Relaxed structures from a DFT study of these cases:
- an As dangling bond (backed by one As, one Ga and one In) near the interface of Al2O3 on As-terminated In0.5Ga0.5As(001)
- an As dangling bond (backed by one As, one Ga and one In) with added H near the interface of Al2O3 on As-terminated In0.5Ga0.5As(001)

They can include metastable forms and reference structures, such as a clean host or a free molecule. Learned potentials proposed many of the starting structures, and made any amorphous part.

A periodic cell (Al58As56Ga24H4In24O81, charge -1, net moment 1 μB), relaxed in r2SCAN:
247
Lattice="11.849 0 0 0 11.7451 0 -0.5169 -0.4714 31.2563" pbc="T T T"
As 4.03 4.736 0.137
As 0.967 0.672 0.258
As 8.163 7.662 0.287
As 8.416 1.821 0.399
As 10.631 4.719 0.415
H 5.234 5.625 0.392
As 0.63 6.415 0.505
As 3.531 9.336 0.625
As 9.691 9.579 0.665
In 5.952 2.716 1.322
In 11.787 2.656 1.605
In 5.85 8.672 1.554
Ga 2.734 11.449 1.627
Ga 8.726 11.605 1.821
Ga 2.624 5.693 1.88
Ga 9.02 5.823 1.892
In 11.756 8.522 1.912
As 4.247 1.301 2.929
As 7.385 4.252 3.029
As 4.227 7.136 3.171
As 7.33 10.094 3.234
As 10.202 1.27 3.259
As 1.459 4.057 3.281
As 1.466 10.066 3.309
As 10.172 7.196 3.523
Ga 2.944 2.672 4.611
Ga 8.727 2.756 4.573
In 5.772 5.608 4.619
In 5.707 11.619 4.599
Ga 2.874 8.578 4.678
In 11.766 5.565 4.78
Ga 8.694 8.66 4.781
In 11.71 11.518 4.766
As 1.54 1.25 6.138
As 7.362 1.289 6.088
As 7.317 7.123 6.146
As 4.192 10.103 6.136
As 4.222 4.146 6.151
As 10.056 4.161 6.165
As 1.503 7.119 6.167
As 10.084 10.087 6.231
In -0.122 2.702 7.572
In 5.805 2.707 7.637
Ga 2.838 5.631 7.591
Ga 8.712 5.683 7.6
In 5.766 8.623 7.62
In 11.717 8.574 7.629
Ga 2.839 11.529 7.631
Ga 8.711 11.586 7.602
As 4.197 1.243 9.12
As 10.104 1.269 9.063
As 1.447 4.194 9.065
As 7.364 4.225 9.102
As 4.166 7.119 9.064
As 10.082 7.128 9.095
As 1.453 10.073 9.098
As 7.368 10.108 9.087
Ga 2.809 2.731 10.529
Ga 8.758 2.753 10.514
In 11.655 5.617 10.543
Ga 2.799 8.559 10.531
Ga 8.74 8.647 10.545
In -0.158 11.552 10.546
In 5.727 5.67 10.568
In 5.799 11.544 10.612
As 1.397 1.335 12.011
As 7.405 1.347 12.028
As 1.388 7.103 11.991
As 7.354 7.152 11.985
As 4.192 9.999 11.994
As 10.11 10.111 12.045
As 10.104 4.129 12.06
As 4.144 4.173 12.05
Ga 2.806 11.543 13.311
Ga 8.686 5.636 13.405
Ga 8.807 -0.064 13.488
Ga 2.67 5.586 13.459
In -0.177 8.569 13.492
In 5.815 8.593 13.538
In 5.815 2.783 13.552
In -0.149 2.739 13.65
As 4.133 1.219 14.798
As 4.101 6.994 14.849
As 1.417 10.177 14.822
As 9.974 7.087 14.863
As 7.42 10.24 14.868
As 7.343 4.35 15.062
As 10.159 1.263 15.195
As 1.373 4.25 15.182
Ga 3.11 8.883 15.997
Ga 8.752 8.716 16.272
In 5.65 -0.217 16.355
Ga 2.757 2.491 16.42
Ga 8.723 2.883 16.496
In 5.557 5.654 16.598
In 11.549 5.874 16.557
In -0.092 11.387 16.699
H 1.495 8.378 17.047
As 6.58 7.936 17.496
H 8.401 0.284 17.768
As 2.113 0.542 17.805
As 7.309 1.335 17.791
As 4.534 3.48 17.778
As 4.66 9.546 17.785
As 10.478 9.396 17.966
As 0.522 7.817 18.142
As 9.938 4.53 18.246
Al 2.975 3.992 19.438
O 9.606 -0.165 19.749
O 1.372 4.699 19.745
O 6.841 5.933 19.83
Al -0.209 3.801 19.863
Al 6.896 7.89 19.904
O -0.025 2.018 19.959
Al 8.594 5.736 19.987
Al 1.54 1.1 20.078
Al 7.456 1.774 20.219
O 6.917 9.677 20.159
O 4.561 0.396 20.312
O 8.733 7.518 20.415
Al 10.387 1.12 20.521
O 9.108 2.393 20.543
O 3.787 5.223 20.532
Al 8.347 10.703 20.49
O 2.722 2.524 20.612
Al 4.48 2.017 20.738
O 6.092 2.831 20.714
Al 5.666 10.895 20.707
Al 5.437 5.803 20.878
O 7.161 0.202 21.008
Al 2.089 5.91 21.007
O 5.429 7.575 21.08
O 1.103 -0.058 21.296
O 2.616 7.573 21.411
O 11.114 3.916 21.597
O 8.702 5.007 21.627
O 0.353 6.446 21.586
Al 9.821 8.288 21.665
O -0.335 8.947 21.845
O 9.106 9.918 21.881
Al 9.301 3.375 22.041
Al 4.12 8.371 22.017
O 4.727 10.088 22.038
O 10.473 0.805 22.295
O 6.195 5.181 22.405
Al 1.058 7.911 22.371
Al 0.613 10.457 22.379
O 4.379 2.72 22.477
Al 6.147 3.378 22.465
O 1.965 4.828 22.48
Al 0.16 5.047 22.622
O 7.766 2.604 22.676
Al 2.696 3.274 22.767
Al 7.881 5.953 22.941
O 9.265 7.212 22.998
O 1.909 9.458 23.027
Al 9.688 10.907 23.233
Al 11.387 1.91 23.344
O 1.214 2.498 23.307
Al 4.762 11.033 23.604
O 10.072 3.058 23.693
O 4.08 7.763 23.719
O 5.853 0.801 23.757
O 11.367 10.773 23.826
O 8.446 0.102 24.047
O 3.503 0.573 24.128
Al 7.421 1.55 24.064
O 1.208 7.351 24.068
O 7.059 7.141 24.198
O 6.078 3.191 24.313
O 11.405 5.232 24.305
O 8.267 4.908 24.413
O 6.11 10.078 24.389
Al 4.61 1.992 24.47
O 9.016 9.507 24.525
O 3.207 3.356 24.62
Al 8.77 7.784 24.62
Al 2.552 8.616 24.559
Al 5.373 7.22 24.782
Al 9.927 4.351 24.918
O 3.735 10.017 24.85
O -0.046 1.439 25.005
Al 7.686 10.52 24.992
Al 1.489 2.442 25.208
Al 6.654 4.621 25.161
O 5.111 5.516 25.293
Al 0.79 6.135 25.298
Al -0.169 -0.241 25.404
Al 2.985 -0.248 25.678
Al 3.574 4.671 25.822
O 7.809 1.68 25.888
O 2.449 5.958 25.911
O 1.323 10.792 25.936
O 9.513 7.03 25.965
Al 5.29 9.891 26.004
O 0.931 3.746 26.216
O 2.424 1.358 26.276
O 4.911 2.041 26.299
O 5.305 8.132 26.303
O 2.2 8.491 26.315
O 10.281 0.092 26.483
O 9.812 3.492 26.455
Al 9.465 1.704 26.626
O 7.075 10.289 26.62
O 6.799 4.093 26.804
Al 6.505 2.335 26.923
O 0.258 6.772 26.86
O 4.387 11.169 26.871
Al 10.557 7.593 27.235
O 11.11 9.296 27.255
Al 1.104 9.606 27.346
Al 3.431 2.095 27.546
O 3.416 3.913 27.459
Al 2.099 7.03 27.465
Al 1.073 3.721 27.958
Al 5.181 7.662 28.036
Al 10.585 10.863 27.993
O 3.793 6.592 28.211
Al 9.654 3.744 28.329
Al 7.649 10.065 28.29
O 9.314 1.978 28.381
Al 6.72 4.895 28.376
O 6.564 6.631 28.417
O 8.365 8.511 28.41
O 0.426 11.176 28.369
O 6.829 2.107 28.627
O 1.784 2.174 28.609
Al 4.71 11.275 28.643
O 11.321 4.149 28.671
O 1.62 5.388 28.657
O 1.735 8.492 28.658
O 9.014 11.151 28.715
O 8.434 4.96 28.777
O 10.323 6.801 28.828
O 4.68 9.207 28.752
O 4.385 1.386 28.881
Al 3.559 4.984 28.988
O 6.5 11.232 29.026
Al 8.417 6.898 29.112
O 5.333 4.199 29.182
O 2.938 11.067 29.172
Al 7.98 0.837 29.298
Al 1.515 0.493 29.361
Al -0.118 5.771 29.36
Al 3.041 9.304 29.578
Al 5.468 2.478 29.795
H 9.559 9.378 30.492

A periodic cell (Al58As56Ga24H4In24O81, charge -1, net moment 1 μB), relaxed in HSE06:
247
Lattice="11.849 0 0 0 11.7451 0 -0.5169 -0.4714 31.2563" pbc="T T T"
As 0.939 0.747 0.23
As 7.941 2.083 0.227
As 4.15 4.716 0.198
As 8.118 7.744 0.274
As 10.651 4.83 0.398
H 5.252 5.745 0.395
As 0.658 6.497 0.49
As 3.46 9.342 0.639
As 9.596 9.694 0.654
In 11.806 2.759 1.575
In 5.787 8.725 1.566
Ga 2.656 11.469 1.612
Ga 8.52 0.009 1.75
In 5.717 2.941 1.684
Ga 2.625 5.718 1.894
Ga 9.008 5.932 1.866
In 11.691 8.605 1.89
As 4.115 1.303 3.025
As 10.087 1.386 3.115
As 7.383 4.41 3.119
As 4.19 7.189 3.184
As 7.248 10.178 3.214
As 1.417 4.123 3.301
As 1.392 10.129 3.309
As 10.143 7.28 3.522
Ga 8.692 2.828 4.596
Ga 2.846 2.724 4.69
In 5.715 5.717 4.705
Ga 2.809 8.633 4.691
In 11.587 11.616 4.682
In 5.66 11.663 4.664
In 11.726 5.645 4.797
Ga 8.65 8.751 4.78
As 1.415 1.293 6.14
As 7.322 1.36 6.102
As 4.175 4.2 6.179
As 10.032 4.225 6.176
As 1.46 7.177 6.193
As 7.281 7.228 6.176
As 4.133 10.145 6.16
As 10.04 10.181 6.218
Ga 8.669 -0.09 7.639
In 11.677 2.772 7.63
Ga 2.802 5.688 7.645
Ga 8.677 5.753 7.623
In 11.667 8.654 7.633
Ga 2.758 11.58 7.646
In 5.764 2.769 7.674
In 5.718 8.696 7.679
As 4.146 1.293 9.118
As 10.065 1.333 9.103
As 1.409 4.248 9.11
As 7.325 4.296 9.114
As 4.142 7.168 9.109
As 10.056 7.197 9.102
As 1.394 10.124 9.116
As 7.328 10.177 9.122
In 5.74 -0.14 10.646
In 11.652 -0.139 10.592
Ga 2.781 2.77 10.585
Ga 8.717 2.834 10.555
In 5.722 5.733 10.632
In 11.63 5.7 10.583
Ga 2.745 8.608 10.57
Ga 8.711 8.704 10.589
As 7.357 1.41 12.036
As 1.353 7.164 12.047
As 7.355 7.213 12.046
As 4.146 10.043 12.01
As 1.388 1.338 12.055
As 4.128 4.231 12.082
As 10.085 4.212 12.087
As 10.088 10.155 12.086
Ga 2.759 11.517 13.419
Ga 8.762 -0.005 13.507
Ga 2.67 5.651 13.532
Ga 8.723 5.733 13.505
In -0.159 2.786 13.637
In 5.788 2.833 13.594
In -0.189 8.645 13.582
In 5.74 8.625 13.561
As 4.102 1.262 14.825
As 7.293 10.327 14.837
As 4.07 7.1 14.914
As 9.983 7.211 15.022
As 1.434 10.138 14.979
As 7.328 4.41 15.082
As 10.141 1.328 15.165
As 1.321 4.294 15.173
Ga 8.594 8.893 16.314
In 5.582 -0.168 16.412
Ga 2.708 2.56 16.409
Ga 2.851 8.666 16.415
Ga 8.743 2.952 16.488
In 5.509 5.689 16.594
In -0.182 6.018 16.673
In -0.159 11.43 16.689
As 6.532 7.967 17.533
H 8.441 0.314 17.732
As 7.345 1.366 17.748
As 2.078 0.59 17.783
As 4.554 3.457 17.757
H 2.627 6.187 17.763
As 10.393 9.435 17.852
As 4.696 9.622 17.904
As 1.623 7.306 18.09
As 10.007 4.547 18.227
Al 2.992 3.954 19.429
O 9.632 -0.274 19.762
O 1.375 4.594 19.764
O 6.875 5.891 19.83
Al -0.197 3.723 19.861
Al 6.923 7.832 19.917
O -0.021 1.944 19.982
Al 8.633 5.7 19.968
Al 1.563 1.053 20.093
Al 7.458 1.735 20.168
O 6.946 9.592 20.209
O 4.503 0.359 20.329
O 8.77 7.471 20.413
Al 10.395 1.036 20.513
O 9.126 2.317 20.525
O 3.807 5.182 20.52
Al 8.328 10.654 20.505
Al 5.598 10.797 20.56
Al 4.503 1.974 20.749
O 2.744 2.502 20.686
O 6.104 2.793 20.703
O 7.114 0.153 20.9
Al 5.458 5.747 20.864
Al 2.087 5.909 20.93
O 5.455 7.507 21.098
O 1.126 -0.111 21.305
O 2.636 7.534 21.457
O 11.136 3.856 21.599
O 8.737 4.95 21.6
O 0.361 6.411 21.585
Al 9.839 8.245 21.662
O -0.319 8.897 21.862
O 9.122 9.872 21.886
Al 9.331 3.317 22.012
Al 4.149 8.318 22.014
O 4.728 10.037 22.002
O 10.494 0.74 22.291
O 1.997 4.803 22.437
O 6.237 5.131 22.399
Al 1.077 7.854 22.395
Al 0.631 10.403 22.378
O 4.423 2.673 22.494
Al 6.184 3.332 22.453
O 7.792 2.551 22.648
Al 0.21 4.994 22.6
Al 2.707 3.228 22.652
Al 7.923 5.893 22.906
O 9.262 7.167 22.989
O 1.905 9.41 23.056
Al 9.727 10.859 23.217
Al 11.426 1.867 23.307
O 1.243 2.473 23.276
Al 4.787 10.987 23.557
O 5.886 0.756 23.75
O 10.094 2.988 23.674
O 4.105 7.74 23.73
O 11.392 10.729 23.832
O 8.459 0.02 24.017
Al 7.467 1.484 24.013
O 3.533 0.526 24.102
O 1.233 7.293 24.094
O 6.12 3.164 24.312
O -0.395 5.164 24.298
O 7.08 7.031 24.253
Al 4.626 1.962 24.409
O 8.324 4.859 24.374
O 6.116 10.011 24.362
O 9.03 9.431 24.531
O 3.22 3.316 24.591
Al 8.796 7.71 24.624
Al 2.574 8.574 24.554
Al 5.383 7.189 24.791
O 3.756 9.984 24.845
Al 9.967 4.289 24.877
Al 7.695 10.443 24.947
O 0.007 1.41 24.974
Al 6.679 4.657 25.082
Al 1.549 2.418 25.167
O 5.104 5.485 25.264
Al 0.824 6.068 25.314
Al -0.119 -0.261 25.386
Al 3.018 -0.279 25.655
O 7.896 1.675 25.803
Al 3.594 4.616 25.791
O 2.484 5.913 25.943
O 1.355 10.761 25.946
O 9.572 6.984 25.963
Al 5.301 9.857 25.977
O 4.933 1.992 26.245
O 0.997 3.704 26.215
O 2.46 1.323 26.26
O 5.319 8.1 26.319
O 2.225 8.45 26.312
O 9.865 3.463 26.436
O 10.344 0.076 26.481
Al 9.517 1.682 26.595
O 7.094 10.258 26.585
Al 6.548 2.358 26.734
O 6.822 4.118 26.735
O 0.306 6.703 26.903
O 4.406 11.122 26.871
Al 10.602 7.551 27.233
O 11.147 9.255 27.264
Al 1.139 9.566 27.337
O 3.503 3.862 27.442
Al 3.5 2.043 27.515
Al 2.152 6.997 27.459
Al 1.115 3.664 27.954
Al 5.205 7.628 28.05
Al 10.629 10.835 27.976
Al 7.681 10.032 28.245
Al 9.693 3.723 28.286
Al 6.757 4.857 28.333
O 3.832 6.538 28.252
O 6.891 2.036 28.401
O 9.369 1.951 28.363
O 6.587 6.59 28.429
O 8.385 8.481 28.395
O 0.464 11.127 28.385
O 1.848 2.132 28.6
Al 4.748 11.229 28.631
O 11.357 4.111 28.659
O 8.464 4.925 28.749
O 1.687 5.287 28.701
O 1.782 8.457 28.651
O 9.044 11.131 28.691
O 10.343 6.766 28.825
O 4.706 9.167 28.784
O 4.449 1.348 28.885
Al 3.612 4.897 28.962
O 6.543 11.188 28.999
Al 8.438 6.871 29.094
Al 7.99 0.821 29.182
O 5.425 4.107 29.201
O 2.981 11.046 29.189
Al 1.555 0.465 29.344
Al -0.082 5.734 29.329
Al 3.063 9.284 29.583
Al 5.668 2.364 29.676
H 9.49 9.438 30.48

A periodic cell (Al58As56Ga24H4In24O81, charge -2), relaxed in HSE06:
247
Lattice="11.849 0 0 0 11.7451 0 -0.5169 -0.4714 31.2563" pbc="T T T"
As 0.9 0.699 0.193
As 7.986 2.046 0.178
As 4.185 4.741 0.227
As 8.111 7.747 0.242
As 10.641 4.833 0.427
H 5.283 5.769 0.439
As 0.651 6.498 0.531
As 3.421 9.313 0.622
As 9.589 9.689 0.631
In 5.758 8.73 1.549
In 11.796 2.731 1.552
Ga 2.631 11.454 1.588
Ga 8.516 0.004 1.721
In 5.737 2.927 1.651
Ga 2.629 5.716 1.904
Ga 8.99 5.94 1.869
In 11.671 8.615 1.895
As 4.103 1.302 2.993
As 10.073 1.377 3.107
As 7.371 4.404 3.109
As 4.175 7.198 3.193
As 7.232 10.181 3.19
As 1.403 4.109 3.284
As 1.375 10.135 3.309
As 10.117 7.293 3.524
Ga 8.678 2.826 4.588
In 5.635 11.663 4.642
Ga 2.832 2.719 4.676
In 5.696 5.71 4.698
Ga 2.786 8.639 4.694
In 11.564 11.616 4.685
In 11.706 5.637 4.777
Ga 8.62 8.76 4.778
As 1.393 1.3 6.133
As 7.291 1.366 6.086
As 4.147 4.203 6.172
As 10.009 4.231 6.165
As 1.427 7.179 6.181
As 7.25 7.234 6.168
As 4.107 10.155 6.153
As 10.003 10.191 6.22
Ga 8.628 -0.076 7.642
In 11.649 2.778 7.626
Ga 2.768 5.695 7.64
Ga 8.646 5.758 7.615
In 11.631 8.656 7.629
Ga 2.727 11.587 7.643
In 5.734 2.772 7.671
In 5.682 8.7 7.676
As 4.108 1.303 9.111
As 10.026 1.351 9.1
As 1.372 4.26 9.103
As 7.289 4.306 9.106
As 4.1 7.181 9.106
As 10.013 7.206 9.093
As 1.353 10.137 9.106
As 7.274 10.195 9.12
In 11.61 -0.126 10.592
Ga 2.742 2.78 10.583
Ga 8.677 2.852 10.565
In 5.681 5.742 10.63
In 11.581 5.705 10.579
Ga 2.696 8.621 10.573
Ga 8.662 8.722 10.579
In 5.677 -0.133 10.664
As 7.314 1.415 12.03
As 1.291 7.18 12.035
As 7.305 7.237 12.033
As 4.062 10.068 12.03
As 1.335 1.363 12.051
As 4.088 4.238 12.074
As 10.034 4.241 12.099
As 10.033 10.171 12.07
Ga 8.711 0.002 13.521
Ga 2.614 5.662 13.51
Ga 8.68 5.786 13.521
Ga 2.657 11.536 13.463
In -0.212 2.802 13.65
In 5.753 2.84 13.594
In 5.689 8.652 13.555
In 11.591 8.66 13.577
As 4.069 1.262 14.817
As 7.259 10.316 14.846
As 3.991 7.136 14.869
As 1.276 10.181 15.023
As 7.288 4.442 15.061
As 9.913 7.272 15.053
As 10.098 1.328 15.171
As 1.273 4.323 15.163
In 5.553 -0.174 16.416
Ga 2.663 2.57 16.384
Ga 2.776 8.715 16.37
Ga 8.49 8.894 16.422
Ga 8.721 2.986 16.467
In 5.421 5.708 16.53
In -0.211 6.085 16.662
In 11.501 11.402 16.865
As 6.436 7.922 17.541
As 2.015 0.548 17.686
As 7.311 1.425 17.72
As 4.529 3.5 17.676
H 8.419 0.366 17.777
H 2.558 6.363 17.877
As 4.626 9.607 17.875
As 1.508 7.467 18.074
As 10.024 4.585 18.218
As 9.916 9.679 18.205
Al 3.039 3.944 19.42
O 1.45 4.659 19.773
O 6.881 5.799 19.797
O 0.046 2.085 19.864
Al -0.143 3.859 19.863
Al 6.938 7.758 19.918
Al 1.582 1.105 19.969
Al 8.633 5.616 19.998
Al 7.47 1.728 20.125
O 6.955 9.506 20.164
Al 8.528 10.445 20.248
O 4.647 0.31 20.395
O 9.116 2.371 20.44
O 2.809 2.436 20.485
O 3.842 5.14 20.548
O 8.734 7.367 20.492
Al 10.527 1.291 20.595
Al 5.77 10.77 20.591
O 7.332 0.062 20.7
O 10.004 11.424 20.737
Al 4.489 1.911 20.822
O 6.104 2.712 20.765
Al 5.494 5.677 20.861
Al 2.163 5.877 20.994
O 5.498 7.432 21.102
O 1.064 -0.018 21.187
O 2.692 7.537 21.43
O 11.213 3.895 21.624
O 8.734 4.856 21.618
O 0.436 6.421 21.579
Al 9.791 8.206 21.75
O -0.336 8.886 21.816
Al 4.223 8.297 21.983
O 8.944 9.716 21.958
O 4.818 10.002 21.995
Al 9.395 3.243 22.098
Al 0.61 10.442 22.218
Al 1.108 7.913 22.318
O 10.421 1.399 22.387
O 6.24 5.068 22.396
O 4.367 2.666 22.524
Al 6.217 3.268 22.493
O 2.021 4.8 22.508
Al 0.217 5.066 22.643
Al 9.744 11.243 22.561
O 7.842 2.489 22.696
Al 7.905 5.836 22.882
Al 2.753 3.304 22.951
O 1.902 9.497 22.954
O 9.308 7.043 23.05
Al 11.398 2.236 23.535
O 1.287 2.482 23.495
Al 4.854 10.972 23.529
O 11.294 10.976 23.507
O 5.939 0.752 23.694
O 4.116 7.749 23.707
O 10.108 3.373 23.825
O 8.559 -0.133 23.866
Al 7.575 1.326 23.976
O 1.294 7.402 24.039
O 3.591 0.528 24.114
O 7.044 7.04 24.213
O 6.076 3.173 24.324
O 6.193 10.003 24.33
Al 4.688 1.93 24.447
O 8.233 4.924 24.422
O -0.263 5.277 24.351
Al 2.599 8.654 24.468
O 3.279 3.32 24.72
Al 8.778 7.476 24.702
Al 5.382 7.211 24.788
O 3.808 9.993 24.79
Al 7.855 10.278 24.873
O 9.067 9.105 24.991
O -0.179 1.515 25.143
Al 6.633 4.643 25.102
Al 9.943 4.69 25.076
Al -0.242 -0.272 25.174
Al 1.528 2.375 25.342
O 5.1 5.518 25.32
Al 0.9 6.229 25.28
Al 3.02 -0.317 25.616
O 8.013 1.654 25.713
O 1.268 10.756 25.749
Al 3.623 4.636 25.884
O 9.699 6.528 25.913
Al 5.391 9.883 25.947
O 2.503 5.927 25.957
O 2.255 8.492 26.246
O 2.487 1.25 26.317
O 5.007 1.906 26.265
O 5.346 8.124 26.323
O 10.296 -0.035 26.378
O 1.035 3.641 26.375
Al 9.696 1.718 26.461
O 9.875 3.559 26.479
O 7.13 10.317 26.53
Al 6.651 2.298 26.674
O 6.816 4.071 26.742
O 0.363 6.746 26.895
O 4.396 11.055 26.866
Al 10.593 7.467 27.207
O 11.155 9.175 27.223
Al 1.122 9.565 27.235
Al 2.184 7.056 27.43
Al 3.572 2 27.537
O 3.585 3.831 27.492
Al 10.653 10.783 27.863
Al 5.213 7.608 28.04
Al 1.113 3.593 28.089
Al 7.751 9.964 28.145
O 3.826 6.521 28.249
O 8.457 8.373 28.228
O 9.465 1.876 28.271
O 6.978 1.968 28.347
Al 9.706 3.675 28.285
Al 6.763 4.809 28.339
O 0.5 11.096 28.282
O 6.583 6.548 28.423
O 1.804 8.479 28.589
Al 4.796 11.164 28.618
O 1.914 2.08 28.662
O 9.108 11.035 28.665
O 11.355 4.042 28.769
O 8.467 4.879 28.769
O 1.697 5.206 28.795
O 10.369 6.694 28.812
O 4.718 9.13 28.812
O 4.527 1.285 28.886
Al 3.604 4.88 28.997
O 6.607 11.099 28.961
Al 8.079 0.746 29.099
Al 8.456 6.814 29.073
O 3.014 11.03 29.203
Al 1.569 0.403 29.319
O 5.48 4.041 29.25
Al -0.072 5.679 29.389
Al 5.767 2.294 29.632
Al 3.062 9.272 29.566
H 9.492 9.44 30.46

A periodic cell (Al58As56Ga24H4In24O81), relaxed in r2SCAN:
247
Lattice="11.849 0 0 0 11.7451 0 -0.5169 -0.4714 31.2563" pbc="T T T"
As 0.89 0.695 0.2
As 7.99 2.02 0.2
As 8.113 7.753 0.236
As 4.176 4.743 0.26
As 10.659 4.875 0.458
H 5.285 5.765 0.451
As 0.688 6.532 0.561
As 3.427 9.328 0.637
As 9.599 9.702 0.632
In 11.801 2.745 1.548
In 5.768 8.737 1.549
Ga 2.626 11.462 1.592
Ga 8.524 0.007 1.737
In 5.749 2.934 1.668
Ga 2.64 5.732 1.941
Ga 8.995 5.971 1.882
In 11.677 8.642 1.911
As 4.095 1.317 2.997
As 10.075 1.397 3.115
As 7.385 4.426 3.115
As 4.181 7.22 3.215
As 7.234 10.192 3.203
As 1.41 4.115 3.299
As 1.385 10.157 3.328
As 10.115 7.322 3.54
In 5.635 -0.06 4.636
Ga 8.684 2.851 4.582
Ga 2.842 2.736 4.676
In 5.709 5.728 4.698
Ga 2.794 8.662 4.7
In 11.571 11.646 4.683
In 11.709 5.658 4.769
Ga 8.623 8.79 4.778
As 1.404 1.324 6.137
As 7.29 1.398 6.084
As 4.15 4.228 6.173
As 10.004 4.261 6.165
As 1.43 7.205 6.181
As 7.26 7.259 6.171
As 4.104 10.187 6.16
As 9.999 10.227 6.218
Ga 8.63 -0.033 7.618
In 11.655 2.81 7.6
Ga 2.776 5.723 7.615
Ga 8.653 5.793 7.602
In 11.628 8.691 7.604
Ga 2.728 11.616 7.636
In 5.736 2.803 7.666
In 5.686 8.729 7.656
As 4.091 1.347 9.115
As 10.024 1.394 9.084
As 1.381 4.294 9.083
As 7.304 4.341 9.102
As 4.095 7.213 9.09
As 10.01 7.249 9.089
As 1.346 10.169 9.099
As 7.283 10.234 9.097
Ga 8.701 2.9 10.54
In 11.601 5.749 10.532
Ga 2.685 8.647 10.53
Ga 8.659 8.773 10.544
In 5.685 -0.093 10.617
In 11.607 -0.077 10.561
Ga 2.72 2.824 10.567
In 5.691 5.787 10.594
As 7.332 1.457 11.992
As 4.077 4.293 12.046
As 1.296 7.213 12.028
As 7.294 7.31 12.013
As 4.034 10.118 11.967
As 1.289 1.433 12.06
As 10.057 4.307 12.082
As 10.031 10.22 12.055
Ga 2.63 -0.169 13.372
Ga 8.707 5.878 13.438
Ga 8.702 0.044 13.471
In 5.753 2.887 13.508
Ga 2.623 5.7 13.482
In 5.63 8.713 13.493
In 11.587 8.705 13.533
In 11.605 2.881 13.689
As 4.109 1.241 14.71
As 7.227 10.369 14.779
As 7.346 4.485 14.933
As 3.962 7.188 14.873
As 9.957 7.283 15.047
As 1.322 10.2 14.96
As 9.991 1.415 15.202
As 1.355 4.352 15.2
Ga 8.437 8.866 16.241
Ga 2.764 2.518 16.283
In 5.556 -0.141 16.394
In 5.608 5.838 16.355
Ga 2.775 8.754 16.396
Ga 8.595 3.079 16.523
In -0.203 -0.138 16.665
In -0.16 6.083 16.675
As 4.657 3.617 17.553
As 6.508 7.968 17.56
H 8.673 11.417 17.571
As 2.104 0.589 17.681
As 6.64 2.008 17.715
As 4.674 9.639 17.897
As 9.579 10.245 17.948
As 1.265 7.798 18.081
As 10.041 4.595 18.218
H 2.325 6.739 18.389
Al 3.13 3.852 19.45
O 1.528 4.607 19.701
O 0.042 2.049 19.833
Al -0.098 3.836 19.83
O 6.927 5.796 19.799
Al 6.974 7.731 19.947
Al 1.584 1.073 19.961
Al 8.685 5.622 20.019
Al 7.381 1.775 20.09
O 6.967 9.472 20.202
Al 8.47 10.461 20.345
O 4.559 0.249 20.426
O 2.844 2.372 20.434
O 9.06 2.351 20.389
O 7.259 0.075 20.548
O 3.888 5.084 20.529
O 8.802 7.392 20.461
Al 5.698 10.709 20.529
Al 10.491 1.294 20.565
O 9.964 11.421 20.726
O 6.009 2.684 20.823
Al 5.531 5.646 20.866
Al 4.441 1.809 20.988
Al 2.196 5.804 21.002
O 5.516 7.402 21.09
O 1.083 -0.063 21.163
O 2.719 7.474 21.402
O 0.461 6.381 21.536
O 11.208 3.89 21.565
O 8.737 4.858 21.629
Al 9.809 8.192 21.794
O -0.321 8.864 21.817
Al 4.236 8.249 21.996
O 8.954 9.711 21.98
O 4.826 9.952 21.99
Al 9.388 3.235 22.087
Al 0.653 10.414 22.231
Al 1.133 7.873 22.298
O 10.425 1.402 22.358
O 6.239 5.045 22.405
Al 6.196 3.254 22.535
O 2.001 4.734 22.494
O 4.3 2.641 22.599
Al 0.186 5.046 22.63
Al 9.776 11.248 22.578
O 7.835 2.482 22.682
Al 7.897 5.816 22.924
O 1.942 9.45 22.935
Al 2.719 3.292 23.091
O 9.328 7.013 23.06
Al 4.865 10.933 23.531
O 11.327 10.981 23.499
O 5.935 0.743 23.646
Al 11.365 2.192 23.583
O 1.259 2.425 23.576
O 4.132 7.689 23.709
O 10.108 3.376 23.803
O 8.576 -0.123 23.852
Al 7.569 1.324 23.98
O 1.31 7.36 24.017
O 3.594 0.485 24.134
O 7.065 7.054 24.188
O 6.07 3.135 24.343
O -0.266 5.259 24.343
O 6.222 10.009 24.337
O 8.215 4.886 24.445
Al 4.684 1.887 24.488
Al 2.618 8.606 24.483
Al 8.794 7.485 24.711
O 3.272 3.295 24.802
Al 5.407 7.174 24.8
O 3.825 9.944 24.791
O 9.119 9.12 24.945
Al 7.889 10.285 24.89
Al 9.939 4.679 25.095
Al -0.266 -0.339 25.205
O -0.28 1.481 25.209
Al 6.644 4.574 25.166
Al 0.897 6.209 25.281
Al 1.481 2.322 25.427
O 5.13 5.486 25.352
Al 3.025 -0.37 25.636
O 8.021 1.621 25.717
O 1.267 10.711 25.741
Al 3.647 4.621 25.942
O 9.687 6.508 25.915
O 2.495 5.881 25.962
Al 5.42 9.855 25.957
O 2.481 1.198 26.348
O 5.019 1.851 26.291
O 5.373 8.094 26.328
O 2.26 8.443 26.255
O 10.255 -0.13 26.386
O 0.983 3.6 26.426
Al 9.739 1.671 26.451
O 9.873 3.536 26.48
O 7.163 10.288 26.541
Al 6.667 2.222 26.723
O 6.819 4 26.791
O 0.347 6.713 26.888
O 4.409 11.012 26.876
Al 10.579 7.437 27.233
O 11.162 9.136 27.235
Al 1.127 9.519 27.25
O 3.588 3.792 27.529
Al 2.165 6.992 27.461
Al 3.57 1.959 27.576
Al 10.654 10.735 27.89
Al 5.219 7.569 28.048
Al 1.101 3.566 28.139
O 3.836 6.471 28.243
O 8.493 8.318 28.19
Al 7.769 9.914 28.163
O 9.49 1.826 28.264
Al 9.712 3.631 28.288
O 0.504 11.068 28.28
O 6.995 1.908 28.391
Al 6.769 4.764 28.381
O 6.593 6.509 28.434
O 1.795 8.429 28.606
Al 4.801 11.113 28.639
O 1.92 2.052 28.689
O 9.12 10.982 28.709
O 11.347 4.003 28.819
O 8.477 4.834 28.792
O 1.689 5.2 28.803
O 10.373 6.657 28.836
O 4.711 9.087 28.82
O 4.536 1.237 28.911
Al 3.613 4.849 29.034
O 6.614 11.037 28.979
Al 8.104 0.697 29.136
Al 8.467 6.774 29.083
O 3.005 10.989 29.196
Al 1.566 0.368 29.333
O 5.484 3.993 29.286
Al -0.087 5.645 29.443
Al 3.054 9.233 29.577
Al 5.774 2.244 29.67
H 9.518 9.446 30.466
